Relaxed structures from a DFT study of the aqueous cleavage of the Ge-O bond of Ge(OH)2F-OSiH3 (a cluster model of SiGe's oxide) by HCl; 3 further explicit waters, its parts already together

They can include metastable forms and fragments. Learned potentials proposed many of the starting structures.

The reactants' complex (1 Cl, 1 F, 1 Ge, 12 H, 6 O and 1 Si atoms, singlet), relaxed in B3LYP-D4 in a continuum of water:
22
pbc="F F F"
O -1.525 0.825 2.002
Ge -1.124 -0.729 1.298
O 0.458 -1.389 1.636
F -2.272 -1.863 1.98
O -1.469 -0.739 -0.45
Si -2.516 -1.618 -1.419
Cl 0.386 2.993 0.839
O 2.388 0.002 -1.341
O 2.316 0.541 1.313
O 0.172 1.121 -1.519
H -0.938 1.556 1.672
H 1.822 1.396 1.299
H -2.204 -3.061 -1.311
H -3.914 -1.369 -1.001
H -2.285 -1.132 -2.797
H 2.568 0.161 -0.38
H 3.092 0.46 -1.828
H 1.128 0.646 -1.51
H -0.49 0.434 -1.226
H 3.032 0.65 1.958
H 0.2 1.813 -0.782
H 1.175 -0.698 1.567

The products' complex (1 Cl, 1 F, 1 Ge, 12 H, 6 O and 1 Si atoms, singlet), relaxed in B3LYP-D4 in a continuum of water:
22
pbc="F F F"
O -1.854 0.189 -1.544
Ge -1.797 1.405 -0.289
O -0.274 1.613 0.56
F -2.079 2.988 -1.002
O 0.394 -0.689 1.66
Si -0.291 -1.366 3.011
Cl -3.462 1.082 1.028
O 0.62 -0.308 -2.411
O 0.994 -2.165 -0.435
O 1.835 1.831 -1.293
H -0.947 0 -1.927
H 0.006 0.761 1.017
H -0.671 -0.238 3.889
H -1.494 -2.16 2.656
H 0.679 -2.248 3.708
H 0.651 -1.278 0.884
H 0.789 -0.442 -3.356
H 1.137 0.496 -2.138
H 1.912 -2.477 -0.433
H 0.925 -1.559 -1.212
H 1.145 1.894 -0.597
H 1.783 2.671 -1.775

An intermediate (1 Cl, 1 F, 1 Ge, 12 H, 6 O and 1 Si atoms, singlet), relaxed in B3LYP-D4 in a continuum of water:
22
pbc="F F F"
O -1.39 -0.386 -0.293
Ge -0.095 0.211 0.828
O 1.127 1.408 0.255
F 0.997 -1.127 0.184
O 0.025 -0.479 2.461
Si -0.563 -0.145 3.968
Cl -1.525 1.972 1.539
O -0.503 -0.425 -2.751
O 1.087 1.548 -2.514
O 1.162 -2.299 -2.241
H 0.113 0.409 -2.738
H 0.882 2.301 0.548
H -0.115 1.183 4.45
H -0.003 -1.195 4.854
H -2.042 -0.217 4.009
H -2.204 0.133 -0.18
H -0.961 -0.408 -1.847
H 0.131 -1.231 -2.682
H 0.719 2.408 -2.772
H 1.163 1.577 -1.528
H 1.187 -2.036 -1.294
H 0.807 -3.202 -2.254

An intermediate (1 Cl, 1 F, 1 Ge, 12 H, 6 O and 1 Si atoms, singlet), relaxed in B3LYP-D4 in a continuum of water:
22
pbc="F F F"
O 0.645 -1.731 0.627
Ge -0.317 -1.934 -0.871
O -2.09 -1.746 -0.943
F -0.399 -3.756 -0.69
O -0.316 0.063 -0.972
Si -1.64 1.114 -0.999
Cl 0.806 -2.037 -2.744
O -0.001 0.196 2.494
O 1.935 1.103 -0.783
O 1.642 2.188 1.629
H 0.859 -2.597 1.013
H -2.536 -2.608 -0.914
H -2.437 0.885 -2.22
H -1.034 2.465 -1.024
H -2.452 0.939 0.221
H -0.941 0.41 2.399
H 0.171 -0.51 1.827
H 1.039 1.498 2.01
H 2.07 1.796 -1.448
H 1.919 1.567 0.105
H 0.649 0.508 -0.917
H 2.427 2.187 2.199
